Relaxed structures: Im-3m Li(111) on P21/c MoO2(100)

4 cells of Li(111) on 3 of MoO2(100), with [10-1] along [010]; the film is strained by −0.7% and −1.0% in the plane and +0.5% along its normal. The learned potential PET-MAD placed the film on the substrate, for up to three pairs of terminations. DFT then relaxed up to 6 Å on each side of the interface, with the rest of the substrate held and the rest of the film rigid, and the same atoms of each slab alone.

The interface (Li48Mo36O72), relaxed in r2SCAN+rVV10:
156
Lattice="4.8651 0 0 0 16.9083 0 0 0 38.4" pbc="T T F"
O 1.11 2.231 7.051
O 1.326 5.053 7.052
O 1.11 7.868 7.051
O 1.326 10.689 7.052
O 1.11 13.504 7.051
O 1.326 16.326 7.052
Mo 0.163 0.651 7.797
Mo 2.275 3.469 7.796
Mo 0.163 6.287 7.797
Mo 2.275 9.105 7.796
Mo 0.163 11.923 7.797
Mo 2.275 14.741 7.796
O 3.524 1.947 8.262
O 3.774 4.765 8.26
O 3.524 7.583 8.262
O 3.774 10.401 8.26
O 3.524 13.219 8.262
O 3.774 16.037 8.26
O 1.075 1.069 9.412
O 1.359 3.888 9.409
O 1.075 6.705 9.412
O 1.359 9.524 9.409
O 1.075 12.341 9.412
O 1.359 15.16 9.409
Mo 2.508 2.322 9.971
Mo 4.791 5.139 9.968
Mo 2.508 7.958 9.971
Mo 4.791 10.776 9.968
Mo 2.508 13.594 9.971
Mo 4.791 16.412 9.968
O 3.407 0.657 10.728
O 3.895 3.472 10.727
O 3.407 6.293 10.728
O 3.895 9.108 10.727
O 3.407 11.929 10.728
O 3.895 14.745 10.727
O 1.475 2.28 11.759
O 0.959 5.097 11.759
O 1.475 7.916 11.759
O 0.959 10.733 11.759
O 1.475 13.552 11.759
O 0.959 16.369 11.759
Mo 2.395 0.596 12.552
Mo 0.038 3.414 12.552
Mo 2.395 6.232 12.552
Mo 0.038 9.05 12.552
Mo 2.395 11.868 12.552
Mo 0.038 14.686 12.552
O 3.8 1.85 13.117
O 3.498 4.668 13.117
O 3.8 7.486 13.117
O 3.498 10.304 13.117
O 3.8 13.122 13.117
O 3.498 15.94 13.117
O 1.367 1.037 14.19
O 1.066 3.855 14.19
O 1.367 6.673 14.19
O 1.066 9.491 14.19
O 1.367 12.309 14.19
O 1.066 15.127 14.19
Mo 4.827 2.291 14.754
Mo 2.471 5.109 14.754
Mo 4.827 7.927 14.754
Mo 2.471 10.745 14.754
Mo 4.827 13.563 14.754
Mo 2.471 16.381 14.754
O 3.383 3.406 15.52
O 3.925 6.213 15.533
O 3.92 11.859 15.542
O 3.384 14.685 15.545
O 3.931 0.591 15.551
O 3.371 9.046 15.559
O 0.945 2.279 16.585
O 1.533 5.126 16.632
O 1.502 10.749 16.619
O 0.907 13.595 16.628
O 1.517 16.395 16.599
O 0.886 7.952 16.652
Mo 0.082 0.615 17.336
Mo 2.387 3.36 17.283
Mo 0.018 6.19 17.323
Mo 0.039 11.853 17.325
Mo 2.406 14.735 17.334
Mo 2.397 9.081 17.36
O 3.484 1.808 17.878
O 3.836 4.594 17.895
O 3.402 7.404 17.902
O 3.878 10.24 17.937
O 3.442 13.094 17.919
O 3.89 15.9 17.911
Li 0.003 14.284 18.183
Li 4.86 8.61 18.251
Li 2.412 5.748 18.372
O 1.386 3.88 19.001
O 0.975 12.476 19.034
O 1.363 15.262 19.048
O 1.145 1.105 19.086
O 0.964 6.787 19.061
O 1.4 9.627 19.097
Mo 2.592 2.405 19.497
Mo 4.803 5.133 19.555
Mo 2.493 8.028 19.622
Mo 4.781 10.917 19.59
Mo 2.438 13.673 19.556
Mo 4.777 16.551 19.576
O 3.446 6.376 20.292
Li 0.205 2.385 20.449
O 3.738 14.963 20.394
Li 2.341 16.533 20.404
O 3.876 9.243 20.467
Li 2.369 10.503 20.546
O 3.436 12.093 20.478
O 3.679 3.635 20.564
O 3.78 0.951 20.737
Li 4.86 7.588 20.701
Li 4.845 13.403 20.898
Li 2.681 5.111 21.426
Li 4.788 9.664 22.086
Li 3.194 14.975 22.14
Li 3.051 2.36 22.151
Li 2.704 12.206 22.241
Li 0.101 0.577 22.277
Li 0.41 6.517 23.18
Li 0.782 14.879 23.289
Li 2.498 8.487 23.483
Li 0.609 3.625 23.606
Li 0.441 12.092 23.849
Li 2.638 0.072 24.075
Li 2.844 5.384 24.811
Li 2.946 13.823 24.907
Li 0.212 9.452 25.015
Li 0.266 1.15 25.074
Li 2.773 2.572 25.968
Li 0.341 6.799 25.968
Li 2.773 11.026 25.968
Li 0.341 15.253 25.968
Li 0.343 3.983 26.845
Li 2.775 8.21 26.845
Li 0.343 12.437 26.845
Li 2.775 16.664 26.845
Li 0.342 1.167 27.98
Li 2.775 5.394 27.98
Li 0.342 9.621 27.98
Li 2.775 13.848 27.98
Li 2.77 2.575 29.002
Li 0.338 6.802 29.002
Li 2.77 11.029 29.002
Li 0.338 15.256 29.002
Li 0.338 3.992 29.669
Li 2.77 8.219 29.669
Li 0.338 12.446 29.669
Li 2.77 16.673 29.669
Li 0.33 1.176 31.031
Li 2.763 5.403 31.031
Li 0.33 9.63 31.031
Li 2.763 13.857 31.031

The strained slab of Im-3m Li(111) alone (Li48), relaxed in r2SCAN+rVV10:
48
Lattice="4.8651 0 0 0 16.9083 0 0 0 25.6" pbc="T T F"
Li 3.036 2.682 7.154
Li 0.598 6.861 7.156
Li 3.041 11.135 7.155
Li 0.601 15.312 7.158
Li 0.603 4.064 8.438
Li 3.031 8.307 8.402
Li 0.607 12.515 8.44
Li 3.033 16.758 8.4
Li 0.601 1.244 9.116
Li 3.034 5.489 9.105
Li 0.599 9.697 9.117
Li 3.038 13.941 9.111
Li 3.033 2.668 10.227
Li 0.599 6.88 10.229
Li 3.033 11.118 10.229
Li 0.603 15.338 10.23
Li 0.599 4.066 11.322
Li 3.029 8.3 11.302
Li 0.599 12.524 11.32
Li 3.035 16.761 11.3
Li 0.602 1.252 12.225
Li 3.031 5.484 12.217
Li 0.597 9.706 12.222
Li 3.032 13.942 12.22
Li 3.031 2.665 13.326
Li 0.598 6.892 13.326
Li 3.031 11.119 13.326
Li 0.598 15.346 13.326
Li 0.601 4.075 14.203
Li 3.033 8.303 14.203
Li 0.601 12.529 14.203
Li 3.033 16.757 14.203
Li 0.6 1.259 15.338
Li 3.032 5.487 15.338
Li 0.6 9.714 15.338
Li 3.032 13.941 15.338
Li 3.028 2.667 16.36
Li 0.595 6.894 16.36
Li 3.028 11.121 16.36
Li 0.595 15.348 16.36
Li 0.595 4.085 17.027
Li 3.028 8.312 17.027
Li 0.595 12.539 17.027
Li 3.028 16.766 17.027
Li 0.588 1.268 18.389
Li 3.021 5.495 18.389
Li 0.588 9.722 18.389
Li 3.021 13.949 18.389
